Relaxed point defects in BaGeGa2S6 (P1)

Each is one defect in a periodic cell, named by the atoms that it adds and removes. Nearby atoms may have rearranged, and its site needn't be the most stable one. Unless it was free, the lattice is the bulk crystal's, which may come from another functional.

Ba in place of one S atom (Ba7Ga12Ge6S35, charge +2), loosely relaxed in r2SCAN:
60
Lattice="0.226 7.6306 -6.0925 -3.5146 3.5402 11.9475 11.3481 -1.3757 6.2817" pbc="T T T"
S 1.267 7.8 -2.665
S 2.403 4.297 -0.496
Ba 5.481 6.523 0.016
S 2.096 7.853 0.717
Ga 8.354 3.45 1.21
S -1.137 9.436 1.482
S 6.172 2.851 1.585
Ga 1.983 3.448 1.646
S -0.188 2.985 1.676
S 9.466 4.784 2.681
Ge 2.961 1.19 2.815
S 3.12 5.043 2.768
Ge 2.049 7.01 2.758
Ga 8.274 6.697 2.852
S -0.101 6.504 3.22
S 6.111 6.253 3.293
Ge -1.22 8.442 3.441
S 7.387 0.004 3.55
Ga 5.329 8.35 3.549
Ge -0.187 2.022 3.68
Ga 6.353 2.006 3.702
S 3.125 8.148 4.314
S 4.211 1.73 4.577
S 9.378 7.777 4.591
S 10.644 1.616 4.731
S -0.56 9.845 5.046
S 0.661 3.443 5.171
S 7.251 3.357 5.281
Ba 4.45 4.915 6
Ba 10.069 4.86 6.114
S 0.751 6.764 6.393
S 7.286 6.326 6.901
S 8.185 0.139 6.969
Ga -0.21 8.744 7.037
Ga 0.824 2.242 7.11
Ga 7.223 2.168 7.24
Ga 6.384 8.366 7.159
S 4.181 7.967 7.497
S 5.037 1.821 7.689
S -2.26 8.33 7.894
S 0.946 10.512 7.995
Ge 0.894 5.735 8.3
S 1.967 3.782 8.408
S 8.385 3.479 8.693
Ga 7.085 5.312 8.902
S -1.207 5.1 8.961
S 4.932 4.906 9.449
Ga 4.148 6.996 9.517
Ge -2.201 7.011 9.644
S 1.83 7.031 9.837
S 8.164 6.501 10.573
S 6.198 1.881 11.269
S 4.71 8.267 11.281
Ba 0.525 5.001 11.598
Ba 8.903 3.484 11.99
Ba 7.487 9.581 11.986
Ba 3.669 3.26 12.299
S 6.107 5.11 12.952
S 7.189 2.151 14.728
Ga 6.002 4.08 14.952

Ba in place of one S atom (Ba7Ga12Ge6S35, charge +4), relaxed in r2SCAN:
60
Lattice="0.226 7.6306 -6.0925 -3.5146 3.5402 11.9475 11.3481 -1.3757 6.2817" pbc="T T T"
S 1.295 7.714 -2.8
S 1.976 4.738 -0.931
Ba 5.212 6.634 -0.28
S 3.181 1.499 0.658
S 2.164 7.779 0.657
Ga 2.214 3.548 1.016
S 6.367 2.974 1.496
S -1.023 9.33 1.519
S 0.064 3.116 1.63
Ga 7.559 4.82 1.596
S 3.406 4.931 2.378
S 9.61 5.016 2.547
Ge 2.212 6.79 2.63
Ge 3.174 0.578 2.663
Ga 8.664 7.145 2.75
S 6.525 6.409 3.133
S 0.057 6.318 3.192
Ge -0.948 8.311 3.473
Ga 5.358 8.468 3.45
Ge 0.18 2.12 3.588
Ga 6.341 2.166 3.602
S 4.167 1.709 4.277
S 3.293 7.796 4.284
S 10.479 1.619 4.605
S -0.195 9.618 5.1
S 1.029 3.385 5.196
S 7.145 3.502 5.186
Ba -1.956 4.714 5.588
Ba 10.106 4.897 6.049
Ba 4.223 4.96 6.089
S 0.855 6.382 6.689
S 8.352 0.376 6.781
S 7.135 6.439 6.777
Ga -0.204 8.356 7.005
Ga 0.94 2.153 7.133
Ga 7.218 2.304 7.131
Ga 6.121 8.427 7.107
S -2.395 7.857 7.502
S 5.036 1.864 7.568
S 3.954 8.01 7.588
S 0.931 9.78 8.39
S 2.045 3.58 8.54
S 8.355 3.584 8.617
Ge 0.864 5.474 8.719
Ga 7.116 5.46 8.792
S -1.277 4.9 9.198
Ge -2.299 6.866 9.497
S 5.037 5.145 9.701
Ga 3.921 7.139 9.66
S 1.783 6.612 10.352
S 8.32 6.541 10.474
S 9.471 0.352 10.651
S 5.928 2.08 11.3
S 4.714 8.566 11.3
Ba 2.644 3.139 11.808
Ba -3.393 3.587 11.953
Ba 5.973 5.764 12.675
S 7.151 2.145 14.604
S 3.682 3.647 15.031
Ga 5.764 3.495 15.592

Ba in place of one S atom (Ba7Ga12Ge6S35, charge -2), relaxed in r2SCAN:
60
Lattice="0.226 7.6306 -6.0925 -3.5146 3.5402 11.9475 11.3481 -1.3757 6.2817" pbc="T T T"
S 1.179 7.67 -2.629
Ge 1.16 3.514 -2.082
S 1.855 5.061 -0.69
Ba 5.267 6.372 -0.053
Ba 11.068 6.303 0.099
S 2.084 7.901 0.742
Ga 2.42 3.418 1.077
Ga 8.373 3.523 1.179
S 6.211 2.92 1.6
S 0.034 3.017 1.609
S -1.088 9.564 1.564
Ge 3.007 0.75 2.544
S 9.48 4.872 2.632
S 3.124 5.137 2.708
Ga 8.286 6.792 2.832
Ge 2.095 7.048 2.787
S -0.107 6.531 3.164
S 6.137 6.326 3.321
S 7.391 0.062 3.537
Ge -0.033 2.027 3.549
Ga 5.316 8.412 3.535
Ge -1.181 8.468 3.477
Ga 6.258 2.021 3.703
S 3.131 8.323 4.307
S 4.133 1.562 4.414
S 10.307 1.99 4.622
S 0.72 3.41 5.157
S -0.518 9.671 5.203
S 7.093 3.44 5.263
Ba 4.188 4.928 6.021
Ba 10.199 4.967 6.067
S 1.193 6.588 6.318
S 8.101 0.167 6.908
S 7.294 6.37 6.891
Ga 0.073 8.386 7.049
Ga 7.187 2.214 7.185
Ga 0.902 2.291 7.16
Ga 6.409 8.405 7.184
S 4.216 7.966 7.517
S 5.018 1.823 7.648
S -2.039 7.672 7.724
Ge 0.5 5.486 8.225
S 1.158 9.975 8.221
S 2.061 3.712 8.435
S 8.352 3.507 8.664
Ga 7.063 5.356 8.889
S 4.908 4.959 9.446
Ga 3.951 7.011 9.559
S 1.698 6.931 9.856
S -1.773 5.021 10.372
S 8.155 6.548 10.539
S 9.249 0.245 10.594
S 4.715 8.319 11.245
S 6.255 1.902 11.263
Ba 0.779 4.719 11.643
Ba 9.056 3.554 12.027
Ba 3.771 3.198 12.399
S 6.109 5.171 12.893
S 7.202 2.275 14.676
Ga 5.987 4.202 14.936

Ba in place of one S atom (Ba7Ga12Ge6S35, charge -4), loosely relaxed in r2SCAN:
60
Lattice="0.226 7.6306 -6.0925 -3.5146 3.5402 11.9475 11.3481 -1.3757 6.2817" pbc="T T T"
S 4.267 6.114 -2.932
S 1.189 7.55 -2.417
Ge 0.834 3.56 -2.235
S 1.598 4.802 -0.619
Ba 5.464 6.611 -0.018
Ba 3.242 2.384 0.205
S 2.3 7.875 0.555
Ga 8.35 3.514 1.105
S -0.237 2.347 1.374
S 6.169 3.003 1.565
S -0.829 9.58 1.618
S 3.775 5.293 2.339
Ga 1.615 3.906 2.397
S 9.537 4.852 2.494
Ge 2.354 6.935 2.545
Ga 8.42 6.798 2.701
Ge 3.066 0.564 2.814
S 0.35 5.993 2.796
S 6.352 6.36 3.386
Ge -0.161 1.793 3.475
Ga 6.238 2.046 3.645
Ga 5.423 8.386 3.572
Ge -0.456 8.499 3.759
S 3.199 8.112 4.254
S 4.192 1.713 4.548
S 10.028 1.901 4.505
S 0.665 3.375 4.925
S 7.166 3.426 5.213
S -0.368 10.282 5.679
Ba 4.463 5.039 5.82
Ba 10.247 5.049 6.128
Ba -2.159 4.979 6.236
S 0.802 6.778 6.412
S 8.102 0.124 6.753
Ga 1.042 2.24 6.92
S 7.324 6.477 6.887
Ga 6.181 8.42 7.141
Ga 7.321 2.216 7.155
Ga -0.205 8.613 7.264
S 4.005 7.915 7.469
S -2.403 7.939 7.644
S 5.175 1.823 7.716
S 2.48 3.645 7.916
Ge 0.734 5.194 8.245
S 8.559 3.501 8.57
Ga 7.407 5.446 8.904
S 5.214 4.962 9.322
Ga 4.071 6.897 9.476
S -1.886 5.073 9.729
S 1.937 6.243 10.027
S 8.613 6.484 10.539
S 9.162 0.181 10.589
S 4.716 8.282 11.139
S 6.064 2.023 11.324
Ba 3.313 3.569 11.661
Ba 7.722 9.456 11.798
S 5.928 5.083 12.761
S 6.986 2.182 14.677
Ga 5.734 4.097 14.799
S 3.587 3.541 15.156

Ba in place of one S atom (Ba7Ga12Ge6S35, charge +1, atomic moments summing to 0.6 μB), loosely relaxed in r2SCAN:
60
Lattice="0.226 7.6306 -6.0925 -3.5146 3.5402 11.9475 11.3481 -1.3757 6.2817" pbc="T T T"
S 1.257 7.776 -2.681
S 2.265 4.545 -0.623
Ba 5.408 6.505 -0.001
Ba 11.032 6.065 0.097
S 2.072 7.899 0.705
Ga 8.345 3.449 1.213
S -1.146 9.484 1.469
S 6.167 2.856 1.615
Ga 2.004 3.486 1.566
S -0.214 3.02 1.653
Ge 3.048 1.046 2.743
S 9.454 4.776 2.686
S 3.095 5.138 2.719
Ge 2.052 7.087 2.762
Ga 8.266 6.695 2.869
S -0.1 6.572 3.228
S 6.101 6.274 3.329
Ge -1.22 8.503 3.434
S 7.391 0.015 3.552
Ge -0.164 2.015 3.629
Ga 5.319 8.376 3.583
Ga 6.335 2.002 3.737
S 3.105 8.244 4.323
S 4.208 1.675 4.583
S 9.402 7.763 4.578
S 10.647 1.642 4.675
S 0.647 3.459 5.127
S -0.513 9.835 5.072
S 7.263 3.352 5.305
Ba 4.435 4.898 5.991
Ba 10.146 4.838 6.106
S 0.79 6.641 6.396
S 7.295 6.327 6.888
S 8.156 0.111 6.968
Ga -0.134 8.654 7.033
Ga 0.814 2.282 7.072
Ga 6.385 8.365 7.168
Ga 7.24 2.157 7.26
S 4.188 7.938 7.507
S 5.054 1.814 7.706
S -2.275 8.213 7.687
S 1.105 10.159 8.129
S 1.967 3.753 8.418
Ge 0.893 5.697 8.35
S 8.399 3.478 8.712
Ga 7.103 5.314 8.889
S -1.217 5.119 9.028
S 4.954 4.907 9.446
Ga 4.154 6.989 9.535
Ge -2.206 7.095 9.579
S 1.857 6.952 9.906
S 8.158 6.538 10.55
S 6.185 1.908 11.299
S 4.716 8.275 11.29
Ba 0.374 5.064 11.738
Ba 8.915 3.527 12.025
Ba 3.623 3.24 12.335
S 6.074 5.101 12.933
S 7.18 2.15 14.745
Ga 5.998 4.082 14.943

Ba in place of one S atom (Ba7Ga12Ge6S35, charge +3, atomic moments summing to 0.6 μB), relaxed in r2SCAN:
60
Lattice="0.226 7.6306 -6.0925 -3.5146 3.5402 11.9475 11.3481 -1.3757 6.2817" pbc="T T T"
S 1.331 7.692 -2.848
S 2.117 4.789 -0.871
Ba 4.975 6.555 -0.299
S 3.233 1.532 0.645
S 2.085 7.776 0.664
Ga 2.238 3.553 1.045
S 6.368 3.012 1.46
Ga 7.594 4.83 1.452
S -1.046 9.373 1.518
S 0.084 3.106 1.614
S 3.368 4.954 2.449
S 9.634 5.042 2.385
Ge 3.214 0.561 2.622
Ge 2.15 6.81 2.653
Ga 8.653 7.132 2.739
S 6.517 6.378 3.073
S 0 6.336 3.186
Ga 5.363 8.417 3.407
Ge -0.982 8.351 3.473
Ge 0.189 2.083 3.565
Ga 6.359 2.14 3.569
S 4.182 1.704 4.245
S 3.269 7.839 4.262
S 10.561 1.695 4.508
S -0.103 9.642 5.049
S 1.009 3.376 5.163
S 7.137 3.489 5.176
Ba -2.037 4.641 5.616
Ba 4.224 4.977 5.94
Ba 10.098 4.765 6.063
S 0.865 6.378 6.621
S 8.455 0.483 6.837
S 7.104 6.372 6.869
Ga -0.123 8.384 6.959
Ga 0.91 2.172 7.117
Ga 7.173 2.313 7.142
Ga 6.139 8.414 7.124
S 5.001 1.84 7.536
S -2.295 7.987 7.531
S 3.973 7.894 7.591
S 1.036 9.802 8.329
S 2.081 3.608 8.452
S 8.298 3.567 8.678
Ge 0.857 5.474 8.652
Ga 7.088 5.457 8.916
S -1.287 4.968 9.155
Ge -2.25 6.978 9.524
Ga 3.907 7.084 9.677
S 5.127 5.221 10.08
S 1.76 6.562 10.318
S 8.322 6.59 10.534
S 9.499 0.267 10.654
S 4.353 8.795 11.155
S 5.939 1.98 11.25
Ba 2.747 3.283 11.697
Ba -3.282 3.669 11.838
Ba 6.037 5.446 13.321
S 7.054 2.307 14.447
S 3.808 3.755 14.847
Ga 5.543 3.029 16.103

Ba in place of one S atom (Ba7Ga12Ge6S35, charge -1, atomic moments summing to 0.6 μB), relaxed in r2SCAN:
60
Lattice="0.226 7.6306 -6.0925 -3.5146 3.5402 11.9475 11.3481 -1.3757 6.2817" pbc="T T T"
S 1.295 7.716 -2.777
Ge 1.151 3.484 -2.079
S 1.919 4.959 -0.617
Ba 5.367 6.435 -0.075
Ba 11.043 6.206 0.049
S 2.106 7.884 0.724
Ga 2.166 3.471 1.218
Ga 8.368 3.516 1.168
S -1.088 9.531 1.548
S 6.2 2.909 1.588
S -0.081 3.034 1.644
Ge 3.085 0.956 2.566
S 9.504 4.845 2.618
S 3.123 5.058 2.703
Ga 8.302 6.751 2.822
Ge 2.091 7.002 2.752
S -0.101 6.503 3.154
S 6.151 6.281 3.294
S 7.391 0.073 3.529
Ga 5.343 8.367 3.527
Ge -1.174 8.452 3.468
Ge -0.045 2.001 3.587
Ga 6.296 2.048 3.708
S 3.161 8.197 4.299
S 4.167 1.631 4.464
S 10.306 2 4.62
S 0.726 3.388 5.165
S -0.491 9.671 5.172
S 7.127 3.447 5.286
Ba 10.125 4.923 6.112
Ba 4.22 4.956 6.05
S 1.177 6.619 6.323
S 8.133 0.179 6.926
S 7.272 6.363 6.911
Ga 0.068 8.431 7.056
Ga 7.194 2.216 7.21
Ga 0.905 2.269 7.176
Ga 6.403 8.408 7.183
S 4.205 7.99 7.512
S 5.027 1.819 7.662
S -2.036 7.719 7.762
S 1.132 10.124 8.132
Ge 0.483 5.499 8.203
S 2.052 3.713 8.442
S 8.338 3.513 8.702
Ga 7.046 5.362 8.917
S 4.883 4.973 9.458
Ga 3.927 7.028 9.543
S 1.666 6.996 9.814
S -1.802 4.995 10.383
S 9.26 0.17 10.618
S 8.167 6.545 10.554
S 4.699 8.319 11.24
S 6.264 1.874 11.251
Ba 0.799 4.735 11.547
Ba 9.04 3.567 12.059
Ba 3.781 3.205 12.362
S 6.109 5.168 12.887
S 7.203 2.275 14.672
Ga 5.991 4.202 14.932

Ba in place of one S atom (Ba7Ga12Ge6S35, charge -3, atomic moments summing to 0.6 μB), loosely relaxed in r2SCAN:
60
Lattice="0.226 7.6306 -6.0925 -3.5146 3.5402 11.9475 11.3481 -1.3757 6.2817" pbc="T T T"
S 4.235 5.931 -2.747
S 1.163 7.472 -2.294
Ge 0.875 3.388 -2.16
S 1.571 4.808 -0.58
Ba 5.528 6.637 0.027
Ba 3.374 2.371 0.422
S 2.459 7.883 0.665
Ga 8.372 3.502 1.102
S 0.203 2.244 1.41
S 6.205 3.048 1.625
Ga 0.994 4.409 1.767
S 9.552 4.845 2.506
S 3.314 4.991 2.476
Ge 2.268 6.961 2.642
Ga 8.374 6.761 2.678
S 0.097 6.38 2.825
Ge 3.108 0.36 2.907
S 6.243 6.302 3.265
Ge -0.041 1.77 3.549
Ga 5.428 8.375 3.559
Ge -0.54 8.734 3.587
Ga 6.258 2.023 3.672
S 3.247 8.03 4.321
S 10.053 1.862 4.504
S 4.22 1.672 4.58
S 0.812 3.391 4.834
S 7.167 3.422 5.242
Ba -2.111 4.957 5.907
Ba 4.389 5.014 5.896
Ba 10.022 5.055 5.887
S -0.318 10.288 5.893
S 0.917 6.746 6.397
S 8.225 0.178 6.788
Ga 1.066 2.232 6.847
S 7.298 6.497 6.839
Ga 6.211 8.465 7.148
Ga 7.35 2.234 7.199
Ga -0.134 8.525 7.314
S -1.086 1.968 7.445
S 4.035 7.977 7.495
S 5.203 1.861 7.731
S -2.303 7.729 7.72
S 2.377 3.645 7.993
Ge 0.658 5.24 8.246
S 8.595 3.561 8.579
Ga 7.402 5.506 8.873
S 5.215 5 9.295
Ga 4.04 6.926 9.487
S -1.794 4.96 10.074
S 1.918 6.235 10.053
S 9.182 0.265 10.473
S 8.613 6.584 10.482
S 4.709 8.299 11.16
S 6.092 2.008 11.289
Ba 3.325 3.556 11.579
Ba 7.727 9.396 11.779
S 5.937 5.085 12.727
S 7.086 2.233 14.63
Ga 5.758 4.083 14.759
S 3.609 3.533 15.151

Ga in place of one S atom (Ba6Ga13Ge6S35, charge +1), loosely relaxed in r2SCAN:
60
Lattice="0.226 7.6306 -6.0925 -3.5146 3.5402 11.9475 11.3481 -1.3757 6.2817" pbc="T T T"
S 1.514 7.815 -3.272
S 1.832 5.1 -0.996
Ba 5.478 6.552 0.027
Ga 4.178 2.42 0.728
S 2.115 7.913 0.693
Ga 2.213 3.849 0.893
Ga 8.395 3.532 1.168
S 0.104 3.185 1.464
S -1.121 9.457 1.507
S 6.125 3.25 1.808
Ge 3.533 0.555 2.403
S 3.218 5.155 2.492
S 9.564 4.824 2.617
Ge 2.08 7.022 2.711
Ga 8.431 6.78 2.797
S -0.041 6.503 3.27
S 7.234 0.053 3.391
Ge 0.229 2.094 3.395
S 6.289 6.349 3.356
Ge -1.088 8.479 3.504
Ga 5.354 8.37 3.568
Ga 6.301 2.05 3.775
S 4.146 1.554 4.335
S 3.177 7.981 4.378
S 10.431 1.666 4.571
S 0.917 3.414 5.073
S -0.26 9.696 5.184
S 7.148 3.419 5.332
Ba 4.297 4.998 5.998
Ba 10.064 4.846 6.065
S 0.774 6.302 6.814
S 7.225 6.426 6.827
S 8.224 0.207 6.901
Ga 0.819 2.253 7.046
Ga -0.234 8.359 7.059
Ga 6.22 8.412 7.185
Ga 7.203 2.198 7.263
S -2.407 7.808 7.468
S 4.021 7.955 7.615
S 5.013 1.806 7.68
S 1.036 9.615 8.442
S 1.899 3.53 8.608
S 8.386 3.521 8.692
Ge 0.746 5.4 8.827
Ga 7.136 5.409 8.831
S 4.989 4.914 9.356
Ge -2.382 7.073 9.544
Ga 4.123 6.945 9.629
S -1.306 5.084 9.7
S 9.548 0.201 10.487
S 1.84 6.444 10.484
S 8.225 6.591 10.521
S 5.984 1.993 11.339
S 4.744 8.345 11.253
Ba 7.677 9.761 11.905
Ba 8.885 3.411 11.967
Ba 3.131 3.244 12.089
S 5.8 5.063 12.768
S 7.123 2.202 14.655
Ga 5.859 4.079 14.798

Ga in place of one S atom (Ba6Ga13Ge6S35, charge +3), relaxed in r2SCAN:
60
Lattice="0.226 7.6306 -6.0925 -3.5146 3.5402 11.9475 11.3481 -1.3757 6.2817" pbc="T T T"
S 1.244 7.724 -2.758
S 2.018 4.781 -0.845
Ba 5.438 6.54 0.086
S 2.196 7.82 0.691
S 3.129 1.547 0.795
Ga 2.121 3.579 1.102
Ga 8.273 3.936 1.237
S -1.008 9.352 1.532
S 6.311 3.034 1.553
S -0.037 3.108 1.622
S 3.3 4.978 2.484
S 9.596 4.976 2.661
Ge 2.167 6.896 2.692
Ge 3.149 0.579 2.789
Ga 8.391 6.945 2.816
S 0.035 6.379 3.242
S 6.256 6.585 3.429
Ge -0.99 8.361 3.51
Ge 0.046 2.099 3.586
Ga 6.419 2.078 3.616
S 3.157 8.001 4.338
S 4.261 1.633 4.386
S 10.504 1.669 4.547
S -0.288 9.696 5.138
S 0.934 3.391 5.164
S 7.221 3.431 5.216
Ba -2.031 4.748 5.806
Ba 4.324 4.998 5.804
Ba 10.138 4.891 6.076
Ba 11.217 -1.335 6.219
S 0.862 6.46 6.692
S 8.209 0.254 6.87
S 7.138 6.442 6.853
Ga -0.246 8.419 7.047
Ga 0.949 2.188 7.121
Ga 7.231 2.271 7.194
Ga 6.149 8.459 7.236
S -2.41 7.92 7.531
S 3.994 7.894 7.61
S 5.032 2.001 7.661
S 2.063 3.636 8.504
S 0.916 9.792 8.464
S 8.402 3.549 8.672
Ge 0.891 5.525 8.696
Ga 7.219 5.441 8.848
S -1.234 4.994 9.267
Ge -2.268 6.976 9.524
Ga 5.055 0.989 9.645
Ga 3.998 7.058 9.672
S 5.107 5.028 9.806
S 1.862 6.567 10.382
S 8.302 6.562 10.535
S 9.347 0.302 10.631
S 4.912 8.452 11.203
S 5.824 2.267 11.477
Ba 2.408 3.387 11.907
Ga 5.819 4.753 12.055
S 7.244 2.166 14.625
Ga 5.955 3.921 14.964
S 3.794 3.583 15.079

Ga in place of one S atom (Ba6Ga13Ge6S35, charge +5), loosely relaxed in r2SCAN:
60
Lattice="0.226 7.6306 -6.0925 -3.5146 3.5402 11.9475 11.3481 -1.3757 6.2817" pbc="T T T"
S 1.199 7.729 -2.845
S 2.027 4.84 -0.888
Ba 5.294 6.537 0.209
S 3.137 1.605 0.741
S 2.198 7.831 0.72
Ga 2.069 3.596 1.032
S -1.017 9.323 1.424
S 6.711 2.281 1.517
S -0.087 3.134 1.555
Ga 8.217 3.882 1.632
S 3.25 4.968 2.445
Ge 3.098 0.554 2.682
Ge 2.118 6.89 2.713
S 9.56 4.983 2.921
Ga 8.365 6.974 2.896
S -0.024 6.391 3.218
Ge -1.053 8.39 3.42
Ge 0.015 2.117 3.521
S 6.229 6.528 3.452
Ga 5.212 8.536 3.539
Ga 6.429 1.641 3.675
S 4.268 1.467 4.355
S 10.569 1.644 4.433
S 3.132 7.959 4.378
S -0.395 9.75 5.03
S 7.248 3.162 5.102
S 0.982 3.371 5.085
Ba 4.216 4.622 5.571
Ba -1.922 4.866 5.682
Ba 10.227 4.836 6.13
Ba 11.164 -1.298 6.189
S 0.992 6.583 6.601
S 8.204 0.253 6.946
S 6.549 6.429 6.913
Ga -0.242 8.472 6.927
Ga 0.932 2.204 7.062
Ga 7.205 2.243 7.22
Ga 6.274 8.616 7.241
S -2.386 7.945 7.45
S 5.005 1.997 7.687
S 2.117 3.735 8.327
S 4.153 8.992 8.32
S 0.935 9.835 8.317
S 8.323 3.643 8.615
Ge 0.951 5.635 8.579
Ga 7.105 5.487 8.875
S -1.125 5.068 9.198
Ge -2.203 7.031 9.456
S 5.038 5.155 10.019
Ga 3.994 7.222 10.015
S 1.821 6.714 10.328
S 8.236 6.638 10.467
S 9.336 0.386 10.642
S 5.72 2.26 11.443
Ba 2.213 3.395 11.484
S 4.839 8.453 11.654
Ga 5.676 4.569 12.197
S 7.548 2.162 14.49
Ga 6.303 3.996 14.62
S 4.293 3.076 15.584

Ga in place of one S atom (Ba6Ga13Ge6S35, charge -1), loosely relaxed in r2SCAN:
60
Lattice="0.226 7.6306 -6.0925 -3.5146 3.5402 11.9475 11.3481 -1.3757 6.2817" pbc="T T T"
S 1.207 7.704 -2.763
S 1.841 4.994 -0.837
Ba 5.395 6.452 -0.027
Ba 11.175 6.221 0.103
S 2.106 7.918 0.711
Ga 2.314 3.498 0.959
Ga 8.328 3.504 1.208
S 0.046 3.035 1.544
S -1.078 9.484 1.569
S 6.139 3.052 1.683
S 3.193 5.063 2.503
Ge 3.18 0.672 2.562
S 9.504 4.842 2.649
Ge 2.108 6.96 2.706
Ga 8.34 6.782 2.843
S 6.192 6.322 3.337
S -0.036 6.483 3.257
S 7.292 0.023 3.465
Ge 0.014 2.047 3.513
Ge -1.05 8.47 3.54
Ga 5.328 8.385 3.57
Ga 6.28 2.03 3.716
S 3.151 8.02 4.353
S 4.18 1.571 4.468
S 10.498 1.627 4.602
S 0.762 3.435 5.124
S -0.269 9.755 5.184
S 7.188 3.389 5.295
Ba 4.36 4.965 5.935
Ba 10.158 4.889 6.012
S 0.755 6.418 6.685
S 7.29 6.439 6.804
S 8.166 0.172 6.925
Ga 0.856 2.294 7.102
Ga 6.299 8.447 7.119
Ga -0.203 8.468 7.103
Ga 7.208 2.202 7.244
S -2.387 7.906 7.518
S 4.112 8.017 7.519
S 5.022 1.814 7.686
S 1.999 3.661 8.539
S 0.907 9.745 8.562
S 8.413 3.539 8.652
Ge 0.874 5.57 8.719
Ga 7.172 5.428 8.81
S 5.028 4.989 9.334
Ga 4.145 7.041 9.547
S -1.187 5.135 9.564
Ge -2.321 7.101 9.575
S 1.942 6.794 10.207
S 8.248 6.584 10.525
S 9.293 0.285 10.578
S 6.035 2.027 11.28
S 4.807 8.331 11.276
Ba 8.914 3.504 11.988
Ba 3.156 3.347 12.208
Ga 0.497 5.31 12.253
S 5.896 5.078 12.824
S 7.174 2.196 14.657
Ga 5.896 4.065 14.835

Ga in place of one S atom (Ba6Ga13Ge6S35, charge -3), loosely relaxed in r2SCAN:
60
Lattice="0.226 7.6306 -6.0925 -3.5146 3.5402 11.9475 11.3481 -1.3757 6.2817" pbc="T T T"
S 4.277 6.149 -2.941
S 1.224 7.741 -2.562
S 1.79 4.791 -0.787
Ba 5.389 6.439 0.086
S 2.245 7.888 0.694
Ga 2.206 3.213 0.933
Ga 8.422 3.582 1.211
S -0.066 2.883 1.515
S -1.01 9.395 1.529
S 6.272 3.122 1.657
S 3.296 4.869 2.318
S 9.58 4.925 2.639
Ge 2.111 6.719 2.595
Ge 3.246 0.651 2.827
Ga 8.34 6.806 2.839
S 0.005 6.126 2.876
S 7.239 0.022 3.282
S 6.199 6.312 3.364
Ge -0.037 2.046 3.536
Ga 5.257 8.347 3.591
Ga 6.356 2.068 3.672
Ge -0.611 8.403 3.661
S 3.086 7.851 4.294
S 10.428 1.534 4.593
S 4.298 1.699 4.591
S 0.774 3.46 5.087
S 7.268 3.385 5.299
S -0.716 10.396 5.78
Ba 4.417 4.943 5.926
Ba 10.247 5.043 6.117
S 0.694 6.758 6.658
S 7.269 6.433 6.821
S 8.096 0.172 6.907
Ga 0.85 2.231 7.02
Ga 6.247 8.431 7.097
Ga 7.202 2.22 7.266
Ga -0.351 8.776 7.297
S 4.053 8.022 7.477
S -2.485 7.966 7.58
S 5.015 1.839 7.741
S 2.013 3.77 8.319
Ge 0.841 5.661 8.582
S 8.405 3.532 8.676
Ga 7.281 5.498 8.886
S 5.086 5.039 9.323
S -1.234 5.081 9.271
Ge -2.403 7.018 9.548
Ga 4.1 7.058 9.497
S 1.951 6.628 10.24
S 8.457 6.561 10.509
S 9.23 0.328 10.586
S 4.793 8.345 11.222
S 5.988 2.011 11.268
Ba 3.272 3.748 11.835
Ba 7.629 9.699 11.914
Ba 9.017 3.633 12.022
Ga 0.294 4.879 12.462
S 5.997 5.147 12.804
S 7.148 2.173 14.603
Ga 5.867 4.037 14.769

Ga in place of one S atom (Ba6Ga13Ge6S35, charge +2, atomic moments summing to 0.6 μB), relaxed in r2SCAN:
60
Lattice="0.226 7.6306 -6.0925 -3.5146 3.5402 11.9475 11.3481 -1.3757 6.2817" pbc="T T T"
S 1.449 7.809 -3.198
S 1.899 5.046 -0.999
Ba 5.527 6.569 0.03
Ga 4.243 2.466 0.707
S 2.129 7.907 0.685
Ga 2.111 3.873 0.934
Ga 8.438 3.527 1.17
S 0.071 3.096 1.449
S -1.12 9.439 1.492
S 6.153 3.213 1.799
Ge 3.412 0.607 2.539
S 3.218 5.102 2.476
S 9.581 4.829 2.622
Ge 2.082 7.006 2.696
Ga 8.424 6.772 2.782
S -0.033 6.488 3.249
S 6.284 6.321 3.327
S 7.228 0.042 3.395
Ge 0.162 2.105 3.452
Ge -1.082 8.469 3.487
Ga 5.36 8.345 3.556
Ga 6.332 2.044 3.784
S 4.15 1.614 4.381
S 3.189 7.927 4.369
S 10.437 1.674 4.571
S 0.9 3.425 5.086
S -0.24 9.704 5.148
S 7.153 3.42 5.334
Ba 10.039 4.868 6.054
Ba 4.308 4.997 6.055
S 0.803 6.349 6.832
S 7.217 6.418 6.831
S 8.236 0.213 6.897
Ga -0.234 8.39 7.029
Ga 0.819 2.246 7.058
Ga 6.215 8.406 7.177
Ga 7.219 2.203 7.269
S -2.397 7.849 7.467
S 4.012 7.96 7.621
S 5.026 1.81 7.68
S 1.053 9.737 8.352
S 1.907 3.549 8.594
S 8.403 3.523 8.695
Ge 0.735 5.409 8.825
Ga 7.143 5.404 8.836
S 4.991 4.917 9.374
Ge -2.385 7.054 9.52
Ga 4.145 6.955 9.629
S -1.321 5.065 9.659
S 9.488 0.211 10.508
S 1.821 6.462 10.494
S 8.238 6.581 10.52
S 5.995 1.971 11.322
S 4.742 8.345 11.265
Ba 7.665 9.72 11.865
Ba 3.173 3.239 12.026
Ba 8.863 3.426 11.979
S 5.815 5.05 12.775
S 7.115 2.194 14.652
Ga 5.856 4.069 14.808
